Relaxed structures from a DFT study of the reaction Ru(dmbd)(CO)3 → Ru(dmbd)(CO)2* + CO* (dissociative adsorption; dmbd = 2,3-dimethylbutadiene) on bare TiN(100)

They can include metastable forms and reference structures, such as a clean host or a free molecule. Learned potentials proposed many of the starting structures, and made any amorphous part.

A slab (C9H10N52O3RuTi52), relaxed in r2SCAN+rVV10 with the first 52 atoms held:
127
Lattice="10.77 0 0 0 10.77 0 0 0 27.5" pbc="T T F"
N 0 0 6
Ti 2.071 0.414 6
N 4.142 0.828 6
Ti 6.213 1.243 6
N 8.285 1.657 6
Ti 10.356 2.071 6
N 1.657 2.485 6
Ti 3.728 2.9 6
N 5.799 3.314 6
Ti 7.87 3.728 6
N 9.941 4.142 6
Ti 1.243 4.557 6
N 3.314 4.971 6
Ti 5.385 5.385 6
N 7.456 5.799 6
Ti 9.527 6.213 6
N 0.828 6.628 6
Ti 2.9 7.042 6
N 4.971 7.456 6
Ti 7.042 7.87 6
N 9.113 8.285 6
Ti 0.414 8.699 6
N 2.485 9.113 6
Ti 4.557 9.527 6
N 6.628 9.941 6
Ti 8.699 10.356 6
Ti 0 0 8.112
N 2.071 0.414 8.112
Ti 4.142 0.828 8.112
N 6.213 1.243 8.112
Ti 8.285 1.657 8.112
N 10.356 2.071 8.112
Ti 1.657 2.485 8.112
N 3.728 2.9 8.112
Ti 5.799 3.314 8.112
N 7.87 3.728 8.112
Ti 9.941 4.142 8.112
N 1.243 4.557 8.112
Ti 3.314 4.971 8.112
N 5.385 5.385 8.112
Ti 7.456 5.799 8.112
N 9.527 6.213 8.112
Ti 0.828 6.628 8.112
N 2.9 7.042 8.112
Ti 4.971 7.456 8.112
N 7.042 7.87 8.112
Ti 9.113 8.285 8.112
N 0.414 8.699 8.112
Ti 2.485 9.113 8.112
N 4.557 9.527 8.112
Ti 6.628 9.941 8.112
N 8.699 10.356 8.112
Ti 2.083 0.392 10.235
N 4.148 0.82 10.243
Ti 6.215 1.232 10.224
N 8.285 1.659 10.239
Ti 10.357 2.071 10.226
N 1.657 2.481 10.238
Ti 3.728 2.898 10.219
N 5.796 3.319 10.242
Ti 7.862 3.745 10.232
N 9.934 4.144 10.239
Ti 1.232 4.561 10.219
N 3.311 4.971 10.243
Ti 5.387 5.425 10.229
N 7.45 5.804 10.244
Ti 9.495 6.216 10.233
N 0.829 6.627 10.242
Ti 2.937 7.059 10.227
Ti 7.002 7.867 10.243
N 9.11 8.285 10.244
Ti 0.439 8.696 10.228
N 2.492 9.111 10.245
Ti 4.566 9.493 10.246
Ti 8.699 10.349 10.224
N 0.005 10.767 10.24
N 4.971 7.457 10.289
N 6.632 9.943 10.252
Ti 0.009 -0.001 12.234
Ti 4.136 0.84 12.232
Ti 8.294 1.661 12.231
Ti 1.65 2.484 12.231
Ti 5.802 3.304 12.228
Ti 9.933 4.145 12.235
Ti 3.307 4.96 12.225
Ti 0.817 6.62 12.228
Ti 9.127 8.288 12.231
N 5.348 5.343 12.317
Ti 7.437 5.804 12.331
N 2.871 6.991 12.316
N 7.074 7.917 12.322
Ti 2.494 9.096 12.333
N 4.588 9.573 12.323
Ti 6.643 9.964 12.287
N 2.075 0.42 12.378
N 6.217 1.26 12.368
N 10.357 2.072 12.387
N 3.723 2.894 12.387
N 7.866 3.722 12.371
N 1.233 4.55 12.387
N 9.53 6.217 12.376
N 0.411 8.694 12.369
N 8.718 10.366 12.367
Ti 4.96 7.445 12.711
C 6.238 6.659 14.45
C 3.75 8.315 14.441
O 7.193 5.903 14.458
O 2.685 8.908 14.457
O 6.734 10.108 14.777
C 6.15 9.23 15.283
H 4.142 4.315 15.586
H 2.384 5.474 15.593
Ru 5.127 7.69 15.633
H 5.828 4.216 16.113
H 1.649 7.005 16.093
C 4.819 4.486 16.425
C 2.281 6.179 16.421
C 4.792 5.902 16.923
C 3.598 6.699 16.919
H 4.528 3.802 17.228
H 1.755 5.663 17.23
H 6.915 6.014 17.207
H 2.887 8.705 17.191
C 5.984 6.548 17.364
C 3.736 8.05 17.355
H 5.975 7.212 18.218
H 4.348 8.299 18.212

A slab (C9H10N52O3RuTi52), relaxed in r2SCAN+rVV10 with the first 52 atoms held:
127
Lattice="10.77 0 0 0 10.77 0 0 0 27.5" pbc="T T F"
N 0 0 6
Ti 2.071 0.414 6
N 4.142 0.828 6
Ti 6.213 1.243 6
N 8.285 1.657 6
Ti 10.356 2.071 6
N 1.657 2.485 6
Ti 3.728 2.9 6
N 5.799 3.314 6
Ti 7.87 3.728 6
N 9.941 4.142 6
Ti 1.243 4.557 6
N 3.314 4.971 6
Ti 5.385 5.385 6
N 7.456 5.799 6
Ti 9.527 6.213 6
N 0.828 6.628 6
Ti 2.9 7.042 6
N 4.971 7.456 6
Ti 7.042 7.87 6
N 9.113 8.285 6
Ti 0.414 8.699 6
N 2.485 9.113 6
Ti 4.557 9.527 6
N 6.628 9.941 6
Ti 8.699 10.356 6
Ti 0 0 8.112
N 2.071 0.414 8.112
Ti 4.142 0.828 8.112
N 6.213 1.243 8.112
Ti 8.285 1.657 8.112
N 10.356 2.071 8.112
Ti 1.657 2.485 8.112
N 3.728 2.9 8.112
Ti 5.799 3.314 8.112
N 7.87 3.728 8.112
Ti 9.941 4.142 8.112
N 1.243 4.557 8.112
Ti 3.314 4.971 8.112
N 5.385 5.385 8.112
Ti 7.456 5.799 8.112
N 9.527 6.213 8.112
Ti 0.828 6.628 8.112
N 2.9 7.042 8.112
Ti 4.971 7.456 8.112
N 7.042 7.87 8.112
Ti 9.113 8.285 8.112
N 0.414 8.699 8.112
Ti 2.485 9.113 8.112
N 4.557 9.527 8.112
Ti 6.628 9.941 8.112
N 8.699 10.356 8.112
N 0.001 0.002 10.241
Ti 2.067 0.419 10.225
N 4.146 0.83 10.237
Ti 6.23 1.249 10.229
Ti 10.356 2.109 10.245
Ti 3.715 2.898 10.221
N 5.801 3.317 10.237
Ti 7.905 3.728 10.229
N 3.306 4.968 10.244
Ti 5.385 5.387 10.22
N 7.46 5.802 10.245
Ti 9.544 6.181 10.24
N 0.827 6.622 10.242
Ti 2.883 7.034 10.231
N 4.969 7.456 10.238
Ti 7.048 7.879 10.216
N 9.116 8.284 10.243
Ti 0.414 8.679 10.224
N 2.484 9.112 10.238
Ti 4.557 9.528 10.223
N 6.63 9.946 10.239
Ti 8.7 10.385 10.232
N 8.291 1.665 10.252
N 1.657 2.486 10.252
N 9.942 4.141 10.289
Ti 1.215 4.549 10.254
Ti 4.153 0.823 12.23
Ti 5.793 3.317 12.224
Ti 3.322 4.977 12.234
Ti 7.445 5.821 12.232
Ti 4.968 7.461 12.231
Ti 9.112 8.297 12.231
Ti 2.487 9.112 12.23
Ti 6.63 9.94 12.236
Ti 0.003 10.765 12.229
Ti 8.262 1.636 12.345
N 10.41 2.027 12.308
Ti 1.692 2.473 12.292
N 7.804 3.765 12.299
Ti 0.827 6.635 12.299
N 2.084 0.398 12.366
N 6.208 1.244 12.383
N 3.741 2.9 12.372
N 1.271 4.552 12.351
N 5.381 5.393 12.386
N 9.505 6.231 12.354
N 2.911 7.044 12.373
N 7.039 7.878 12.387
N 0.414 8.706 12.362
N 4.557 9.527 12.385
N 8.701 10.351 12.387
Ti 9.902 4.102 12.566
C 9.213 3.048 14.284
O 8.511 2.045 14.423
O 0.749 6.612 14.538
O 1.729 2.395 14.711
C 0.209 5.621 14.891
C 0.873 2.997 15.237
Ru 10.233 4.134 15.703
H 7.563 5.343 15.713
H 6.655 3.21 16.1
C 8.396 5.186 16.393
H 7.614 1.92 16.817
C 7.295 2.952 16.944
H 8.722 6.084 16.904
C 8.438 3.913 17.054
C 9.622 3.604 17.779
C 10.64 4.621 17.802
H 9.398 1.45 17.885
H 6.688 3.015 17.853
H 10.365 5.654 17.985
H 0.827 4.338 18.224
C 9.831 2.277 18.446
H 0.126 2.084 18.578
H 9.373 2.281 19.441

A slab (C9H10N52O3RuTi52), relaxed in r2SCAN+rVV10 with the first 52 atoms held:
127
Lattice="10.77 0 0 0 10.77 0 0 0 27.5" pbc="T T F"
N 0 0 6
Ti 2.071 0.414 6
N 4.142 0.828 6
Ti 6.213 1.243 6
N 8.285 1.657 6
Ti 10.356 2.071 6
N 1.657 2.485 6
Ti 3.728 2.9 6
N 5.799 3.314 6
Ti 7.87 3.728 6
N 9.941 4.142 6
Ti 1.243 4.557 6
N 3.314 4.971 6
Ti 5.385 5.385 6
N 7.456 5.799 6
Ti 9.527 6.213 6
N 0.828 6.628 6
Ti 2.9 7.042 6
N 4.971 7.456 6
Ti 7.042 7.87 6
N 9.113 8.285 6
Ti 0.414 8.699 6
N 2.485 9.113 6
Ti 4.557 9.527 6
N 6.628 9.941 6
Ti 8.699 10.356 6
Ti 0 0 8.112
N 2.071 0.414 8.112
Ti 4.142 0.828 8.112
N 6.213 1.243 8.112
Ti 8.285 1.657 8.112
N 10.356 2.071 8.112
Ti 1.657 2.485 8.112
N 3.728 2.9 8.112
Ti 5.799 3.314 8.112
N 7.87 3.728 8.112
Ti 9.941 4.142 8.112
N 1.243 4.557 8.112
Ti 3.314 4.971 8.112
N 5.385 5.385 8.112
Ti 7.456 5.799 8.112
N 9.527 6.213 8.112
Ti 0.828 6.628 8.112
N 2.9 7.042 8.112
Ti 4.971 7.456 8.112
N 7.042 7.87 8.112
Ti 9.113 8.285 8.112
N 0.414 8.699 8.112
Ti 2.485 9.113 8.112
N 4.557 9.527 8.112
Ti 6.628 9.941 8.112
N 8.699 10.356 8.112
Ti 2.105 0.426 10.223
N 8.283 1.655 10.244
Ti 10.379 2.071 10.224
Ti 3.74 2.87 10.247
Ti 7.87 3.721 10.22
N 9.946 4.139 10.24
Ti 1.255 4.535 10.234
N 3.32 4.965 10.24
Ti 5.388 5.375 10.226
N 7.458 5.801 10.238
Ti 9.531 6.212 10.223
N 0.832 6.622 10.238
Ti 2.901 7.042 10.217
N 4.969 7.462 10.243
Ti 7.037 7.884 10.23
N 9.11 8.285 10.237
Ti 0.408 8.699 10.219
N 2.487 9.113 10.245
Ti 4.56 9.564 10.244
N 6.622 9.946 10.241
Ti 8.671 10.355 10.228
N 10.769 10.768 10.237
N 4.141 0.832 10.29
Ti 6.181 1.24 10.252
N 1.666 2.481 10.255
N 5.803 3.313 10.251
Ti 8.301 1.654 12.23
Ti 9.945 4.141 12.234
Ti 3.315 4.975 12.232
Ti 7.466 5.807 12.229
Ti 0.827 6.62 12.231
Ti 4.975 7.449 12.231
Ti 9.112 8.285 12.231
Ti 2.481 9.093 12.231
Ti 10.765 10.762 12.223
N 2.023 0.352 12.288
N 6.241 1.261 12.349
N 3.764 2.963 12.321
Ti 5.835 3.34 12.285
Ti 6.623 9.938 12.297
N 10.351 2.066 12.375
Ti 1.632 2.485 12.352
N 7.891 3.735 12.364
N 1.246 4.561 12.389
N 5.393 5.402 12.371
N 9.531 6.214 12.385
N 2.899 7.04 12.388
N 7.044 7.861 12.37
N 0.409 8.689 12.383
N 4.54 9.508 12.361
N 8.704 10.355 12.372
Ti 4.08 0.862 12.569
C 3.012 1.56 14.293
O 1.94 2.145 14.437
O 6.516 9.949 14.554
O 6.016 3.434 14.725
C 5.644 10.671 14.889
C 5.445 2.534 15.206
Ru 4.409 1.058 15.696
H 3.095 9.249 16.071
C 3.046 10.253 16.48
H 2.05 10.678 16.513
H 2.153 1.81 17.047
C 3.191 2.079 17.206
H 5.018 8.696 17.338
H 3.349 3.137 17.382
C 4.014 10.579 17.488
C 4.095 1.181 17.873
C 4.931 9.527 18.038
H 5.931 9.903 18.249
H 5.279 2.743 18.722
H 6.041 1.153 18.835
C 5.09 1.681 18.877
H 4.518 9.129 18.97
H 4.686 1.564 19.888

A slab (C9H10N52O3RuTi52), relaxed in r2SCAN+rVV10 with the first 52 atoms held:
127
Lattice="10.77 0 0 0 10.77 0 0 0 27.5" pbc="T T F"
N 0 0 6
Ti 2.071 0.414 6
N 4.142 0.828 6
Ti 6.214 1.243 6
N 8.285 1.657 6
Ti 10.356 2.071 6
N 1.657 2.485 6
Ti 3.728 2.9 6
N 5.799 3.314 6
Ti 7.87 3.728 6
N 9.942 4.142 6
Ti 1.243 4.557 6
N 3.314 4.971 6
Ti 5.385 5.385 6
N 7.456 5.799 6
Ti 9.527 6.214 6
N 0.828 6.628 6
Ti 2.9 7.042 6
N 4.971 7.456 6
Ti 7.042 7.87 6
N 9.113 8.285 6
Ti 0.414 8.699 6
N 2.485 9.113 6
Ti 4.557 9.527 6
N 6.628 9.942 6
Ti 8.699 10.356 6
Ti 0 0 8.112
N 2.071 0.414 8.112
Ti 4.142 0.828 8.112
N 6.214 1.243 8.112
Ti 8.285 1.657 8.112
N 10.356 2.071 8.112
Ti 1.657 2.485 8.112
N 3.728 2.9 8.112
Ti 5.799 3.314 8.112
N 7.87 3.728 8.112
Ti 9.942 4.142 8.112
N 1.243 4.557 8.112
Ti 3.314 4.971 8.112
N 5.385 5.385 8.112
Ti 7.456 5.799 8.112
N 9.527 6.214 8.112
Ti 0.828 6.628 8.112
N 2.9 7.042 8.112
Ti 4.971 7.456 8.112
N 7.042 7.87 8.112
Ti 9.113 8.285 8.112
N 0.414 8.699 8.112
Ti 2.485 9.113 8.112
N 4.557 9.527 8.112
Ti 6.628 9.942 8.112
N 8.699 10.356 8.112
N 0 0 10.24
Ti 2.071 0.415 10.225
N 4.143 0.828 10.242
Ti 6.212 1.249 10.228
N 8.283 1.656 10.24
Ti 10.353 2.071 10.223
N 1.659 2.486 10.24
Ti 3.739 2.907 10.236
N 5.798 3.315 10.241
Ti 7.857 3.726 10.233
N 9.939 4.142 10.242
Ti 1.248 4.558 10.226
N 3.316 4.973 10.241
Ti 5.383 5.385 10.247
N 7.455 5.798 10.242
Ti 9.525 6.213 10.224
N 0.83 6.628 10.241
Ti 2.911 7.043 10.235
N 4.972 7.455 10.242
Ti 7.032 7.865 10.232
N 9.111 8.283 10.241
Ti 0.416 8.699 10.224
N 2.487 9.113 10.241
Ti 4.558 9.52 10.228
N 6.628 9.942 10.241
Ti 8.699 10.354 10.225
Ti 4.141 0.826 12.234
Ti 8.288 1.656 12.234
Ti 1.654 2.48 12.23
Ti 9.94 4.142 12.235
Ti 3.314 4.975 12.24
Ti 7.459 5.799 12.236
Ti 0.825 6.63 12.233
Ti 9.112 8.285 12.235
Ti 2.483 9.114 12.235
Ti 6.63 9.944 12.233
Ti -0.001 10.769 12.235
Ti 5.802 3.301 12.275
Ti 4.971 7.47 12.275
N 2.069 0.414 12.395
N 6.217 1.233 12.376
N 10.357 2.07 12.394
N 3.72 2.897 12.394
N 7.879 3.728 12.387
N 1.239 4.557 12.379
N 5.388 5.386 12.391
N 9.528 6.213 12.393
N 2.891 7.043 12.39
N 7.05 7.873 12.387
N 0.413 8.699 12.392
N 4.555 9.537 12.377
N 8.7 10.355 12.392
O 5.776 3.194 14.697
H 2.139 4.303 14.651
O 4.917 7.565 14.726
C 5.182 3.914 15.378
C 4.664 6.682 15.423
H 2.541 2.167 15.581
C 2.257 4.803 15.608
H 1.7 5.731 15.677
Ru 4.263 5.154 16.477
C 2.299 2.465 16.604
H 1.267 2.155 16.795
C 2.41 3.952 16.752
H 2.947 1.915 17.285
H 2.117 6.619 17.385
C 5.712 5.245 17.721
C 2.842 6.031 17.933
C 2.723 4.599 17.983
O 6.552 5.313 18.498
H 3.223 6.515 18.825
H 3.435 2.881 19.1
C 2.962 3.848 19.259
H 2.007 3.676 19.764
H 3.587 4.432 19.934

A slab (C9H10N52O3RuTi52), relaxed in r2SCAN+rVV10 with the first 52 atoms held:
127
Lattice="10.77 0 0 0 10.77 0 0 0 27.5" pbc="T T F"
N 0 0 6
Ti 2.071 0.414 6
N 4.142 0.828 6
Ti 6.213 1.243 6
N 8.285 1.657 6
Ti 10.356 2.071 6
N 1.657 2.485 6
Ti 3.728 2.9 6
N 5.799 3.314 6
Ti 7.87 3.728 6
N 9.941 4.142 6
Ti 1.243 4.557 6
N 3.314 4.971 6
Ti 5.385 5.385 6
N 7.456 5.799 6
Ti 9.527 6.213 6
N 0.828 6.628 6
Ti 2.9 7.042 6
N 4.971 7.456 6
Ti 7.042 7.87 6
N 9.113 8.285 6
Ti 0.414 8.699 6
N 2.485 9.113 6
Ti 4.557 9.527 6
N 6.628 9.941 6
Ti 8.699 10.356 6
Ti 0 0 8.112
N 2.071 0.414 8.112
Ti 4.142 0.828 8.112
N 6.213 1.243 8.112
Ti 8.285 1.657 8.112
N 10.356 2.071 8.112
Ti 1.657 2.485 8.112
N 3.728 2.9 8.112
Ti 5.799 3.314 8.112
N 7.87 3.728 8.112
Ti 9.941 4.142 8.112
N 1.243 4.557 8.112
Ti 3.314 4.971 8.112
N 5.385 5.385 8.112
Ti 7.456 5.799 8.112
N 9.527 6.213 8.112
Ti 0.828 6.628 8.112
N 2.9 7.042 8.112
Ti 4.971 7.456 8.112
N 7.042 7.87 8.112
Ti 9.113 8.285 8.112
N 0.414 8.699 8.112
Ti 2.485 9.113 8.112
N 4.557 9.527 8.112
Ti 6.628 9.941 8.112
N 8.699 10.356 8.112
Ti 2.043 0.437 10.239
N 4.138 0.826 10.242
Ti 6.235 1.244 10.221
N 1.655 2.484 10.227
Ti 3.709 2.894 10.22
N 5.802 3.313 10.244
Ti 7.895 3.695 10.242
Ti 1.237 4.52 10.235
N 3.311 4.966 10.24
Ti 5.389 5.387 10.222
N 7.461 5.794 10.239
Ti 9.53 6.198 10.225
N 0.827 6.626 10.24
Ti 2.898 7.034 10.221
N 4.971 7.455 10.235
Ti 7.043 7.876 10.213
N 9.112 8.288 10.24
Ti 0.407 8.715 10.224
N 2.48 9.116 10.236
Ti 4.553 9.524 10.22
N 6.632 9.944 10.244
N 10.764 0.006 10.267
N 8.291 1.657 10.256
Ti 10.357 2.068 10.278
N 9.945 4.135 10.265
Ti 8.705 10.394 10.255
Ti 4.136 0.823 12.225
Ti 5.792 3.32 12.231
Ti 3.327 4.979 12.233
Ti 7.448 5.8 12.233
Ti 0.833 6.637 12.231
Ti 4.969 7.455 12.23
Ti 9.104 8.265 12.232
Ti 2.499 9.106 12.225
Ti 6.624 9.932 12.235
N 6.159 1.221 12.294
N 3.768 2.904 12.322
Ti 9.93 4.185 12.306
N 1.245 4.59 12.33
Ti 0.002 10.708 12.317
N 2.084 0.394 12.379
N 10.363 2.077 12.402
Ti 1.662 2.487 12.378
N 7.857 3.766 12.354
N 5.382 5.389 12.383
N 9.523 6.223 12.384
N 2.903 7.04 12.384
N 7.037 7.869 12.38
N 0.417 8.684 12.381
N 4.555 9.521 12.389
N 8.691 10.325 12.38
Ti 8.255 1.674 12.47
C 7.451 1.865 14.381
C 1.811 3.032 14.397
H 0.595 10.048 14.429
Ru 10.402 2.222 14.509
C 10.743 0.022 14.933
C 9.982 3.993 14.926
H 2.64 0.317 15.083
H 9.771 10.393 15.207
O 6.731 2.044 15.267
O 2.327 3.621 15.267
O 9.712 4.965 15.509
C 0.719 0.796 15.889
C 2.185 0.551 16.051
H 8.804 0.879 16.291
C 9.359 1.804 16.383
H 2.72 1.386 16.495
C 10.764 1.758 16.647
H 2.322 10.446 16.695
H 8.795 2.607 16.842
H 1.644 2.929 17.438
C 0.619 2.656 17.67
H 0.036 3.572 17.771
H 0.607 2.151 18.641

A slab (C9H10N52O3RuTi52), relaxed in r2SCAN+rVV10 with the first 52 atoms held:
127
Lattice="10.77 0 0 0 10.77 0 0 0 27.5" pbc="T T F"
N 0 0 6
Ti 2.071 0.414 6
N 4.142 0.828 6
Ti 6.213 1.243 6
N 8.285 1.657 6
Ti 10.356 2.071 6
N 1.657 2.485 6
Ti 3.728 2.9 6
N 5.799 3.314 6
Ti 7.87 3.728 6
N 9.941 4.142 6
Ti 1.243 4.557 6
N 3.314 4.971 6
Ti 5.385 5.385 6
N 7.456 5.799 6
Ti 9.527 6.213 6
N 0.828 6.628 6
Ti 2.9 7.042 6
N 4.971 7.456 6
Ti 7.042 7.87 6
N 9.113 8.285 6
Ti 0.414 8.699 6
N 2.485 9.113 6
Ti 4.557 9.527 6
N 6.628 9.941 6
Ti 8.699 10.356 6
Ti 0 0 8.112
N 2.071 0.414 8.112
Ti 4.142 0.828 8.112
N 6.213 1.243 8.112
Ti 8.285 1.657 8.112
N 10.356 2.071 8.112
Ti 1.657 2.485 8.112
N 3.728 2.9 8.112
Ti 5.799 3.314 8.112
N 7.87 3.728 8.112
Ti 9.941 4.142 8.112
N 1.243 4.557 8.112
Ti 3.314 4.971 8.112
N 5.385 5.385 8.112
Ti 7.456 5.799 8.112
N 9.527 6.213 8.112
Ti 0.828 6.628 8.112
N 2.9 7.042 8.112
Ti 4.971 7.456 8.112
N 7.042 7.87 8.112
Ti 9.113 8.285 8.112
N 0.414 8.699 8.112
Ti 2.485 9.113 8.112
N 4.557 9.527 8.112
Ti 6.628 9.941 8.112
N 8.699 10.356 8.112
N 0.001 0 10.235
Ti 2.071 0.418 10.225
N 4.144 0.833 10.241
Ti 6.213 1.264 10.222
N 8.283 1.66 10.242
Ti 10.349 2.072 10.214
N 1.66 2.49 10.24
Ti 3.756 2.926 10.231
N 5.799 3.315 10.226
Ti 7.839 3.737 10.246
N 9.939 4.143 10.237
Ti 1.257 4.563 10.225
Ti 9.51 6.211 10.224
N 0.831 6.628 10.241
Ti 2.941 7.04 10.246
Ti 7.011 7.842 10.248
N 9.108 8.281 10.239
Ti 0.422 8.697 10.22
N 2.49 9.111 10.24
Ti 4.561 9.509 10.22
N 6.63 9.938 10.247
Ti 8.703 10.351 10.218
N 3.32 4.975 10.265
Ti 5.388 5.383 10.278
N 7.449 5.797 10.267
N 4.975 7.451 10.255
Ti 0.002 0.004 12.23
Ti 4.139 0.831 12.227
Ti 8.29 1.649 12.231
Ti 1.653 2.479 12.233
Ti 9.96 4.131 12.226
Ti 0.819 6.632 12.233
Ti 9.117 8.299 12.23
Ti 2.474 9.126 12.235
Ti 6.634 9.942 12.232
N 6.228 1.205 12.324
N 3.7 2.888 12.335
Ti 3.27 4.965 12.304
Ti 7.514 5.815 12.316
N 2.858 7.04 12.348
N 4.555 9.584 12.294
N 2.069 0.416 12.386
N 10.357 2.069 12.382
Ti 5.801 3.31 12.378
N 7.895 3.72 12.382
N 1.233 4.552 12.384
N 5.383 5.375 12.402
N 9.541 6.218 12.379
N 7.067 7.887 12.38
N 0.412 8.705 12.38
N 8.704 10.359 12.386
Ti 4.948 7.474 12.461
C 5.412 2.981 14.414
H 8.353 5.604 14.426
C 4.346 8.09 14.358
Ru 5.267 5.29 14.512
C 3.479 4.956 14.933
C 7.419 5.875 14.925
H 8.223 3.323 15.103
H 7.381 6.931 15.176
O 3.785 8.638 15.207
O 5.123 2.273 15.301
O 2.481 4.808 15.517
C 7.016 4.895 15.897
C 7.837 3.658 16.07
H 5.846 7.323 16.266
C 5.229 6.438 16.371
H 7.295 2.839 16.535
H 8.701 3.899 16.699
C 5.843 5.177 16.651
H 4.266 6.631 16.829
H 5.453 3.205 17.473
C 5.277 4.255 17.687
H 4.202 4.409 17.779
H 5.726 4.491 18.657

A slab (C9H10N52O3RuTi52), relaxed in r2SCAN+rVV10 with the first 52 atoms held:
127
Lattice="10.77 0 0 0 10.77 0 0 0 27.5" pbc="T T F"
N 0 0 6
Ti 2.071 0.414 6
N 4.142 0.828 6
Ti 6.214 1.243 6
N 8.285 1.657 6
Ti 10.356 2.071 6
N 1.657 2.485 6
Ti 3.728 2.9 6
N 5.799 3.314 6
Ti 7.87 3.728 6
N 9.942 4.142 6
Ti 1.243 4.557 6
N 3.314 4.971 6
Ti 5.385 5.385 6
N 7.456 5.799 6
Ti 9.527 6.214 6
N 0.828 6.628 6
Ti 2.9 7.042 6
N 4.971 7.456 6
Ti 7.042 7.87 6
N 9.113 8.285 6
Ti 0.414 8.699 6
N 2.485 9.113 6
Ti 4.557 9.527 6
N 6.628 9.942 6
Ti 8.699 10.356 6
Ti 0 0 8.112
N 2.071 0.414 8.112
Ti 4.142 0.828 8.112
N 6.214 1.243 8.112
Ti 8.285 1.657 8.112
N 10.356 2.071 8.112
Ti 1.657 2.485 8.112
N 3.728 2.9 8.112
Ti 5.799 3.314 8.112
N 7.87 3.728 8.112
Ti 9.942 4.142 8.112
N 1.243 4.557 8.112
Ti 3.314 4.971 8.112
N 5.385 5.385 8.112
Ti 7.456 5.799 8.112
N 9.527 6.214 8.112
Ti 0.828 6.628 8.112
N 2.9 7.042 8.112
Ti 4.971 7.456 8.112
N 7.042 7.87 8.112
Ti 9.113 8.285 8.112
N 0.414 8.699 8.112
Ti 2.485 9.113 8.112
N 4.557 9.527 8.112
Ti 6.628 9.942 8.112
N 8.699 10.356 8.112
Ti 2.1 0.421 10.247
N 4.144 0.823 10.22
Ti 6.185 1.236 10.241
N 8.278 1.655 10.238
Ti 10.359 2.067 10.213
N 1.662 2.485 10.245
Ti 3.739 2.886 10.241
Ti 7.856 3.734 10.23
N 9.944 4.141 10.232
Ti 1.261 4.56 10.222
Ti 9.511 6.212 10.222
N 0.832 6.628 10.24
Ti 2.936 7.042 10.232
N 4.971 7.464 10.225
Ti 7.015 7.851 10.245
N 9.109 8.283 10.241
Ti 0.422 8.7 10.221
N 2.49 9.111 10.25
Ti 8.693 10.352 10.216
N 0.004 10.769 10.238
N 5.795 3.317 10.273
N 3.321 4.969 10.255
Ti 5.384 5.399 10.269
N 7.45 5.798 10.26
Ti 4.558 9.525 10.253
N 6.625 9.935 10.252
Ti 10.769 -0.001 12.23
Ti 8.286 1.654 12.229
Ti 1.652 2.485 12.242
Ti 9.965 4.132 12.217
Ti 0.823 6.627 12.229
Ti 9.116 8.292 12.232
Ti 2.48 9.112 12.243
Ti 6.631 9.942 12.244
N 3.713 2.895 12.337
Ti 5.798 3.281 12.298
N 7.886 3.718 12.346
Ti 3.285 4.956 12.3
Ti 7.516 5.801 12.306
N 2.872 7.042 12.338
N 4.556 9.539 12.321
N 2.036 0.403 12.373
Ti 4.135 0.826 12.354
N 6.244 1.244 12.392
N 10.353 2.069 12.382
N 1.236 4.554 12.377
N 5.393 5.361 12.373
N 9.541 6.214 12.381
Ti 4.973 7.433 12.382
N 7.061 7.878 12.379
N 0.413 8.697 12.382
N 8.704 10.353 12.384
H 8.31 5.457 14.392
C 3.971 0.782 14.506
Ru 5.224 5.356 14.483
C 4.626 7.597 14.464
H 8.373 3.134 14.735
C 3.527 4.653 14.822
C 7.399 5.627 14.973
H 6.957 2.273 15.367
O 2.611 4.167 15.361
O 4.254 8.242 15.364
C 7.63 3.116 15.532
H 7.467 6.556 15.533
O 3.784 0.742 15.629
C 6.913 4.432 15.621
H 8.158 2.932 16.475
C 5.784 4.59 16.474
H 5.218 2.503 16.638
C 5.258 5.907 16.589
H 5.915 6.76 16.692
H 4.306 6.022 17.096
C 5.178 3.431 17.203
H 4.14 3.633 17.46
H 5.727 3.277 18.138
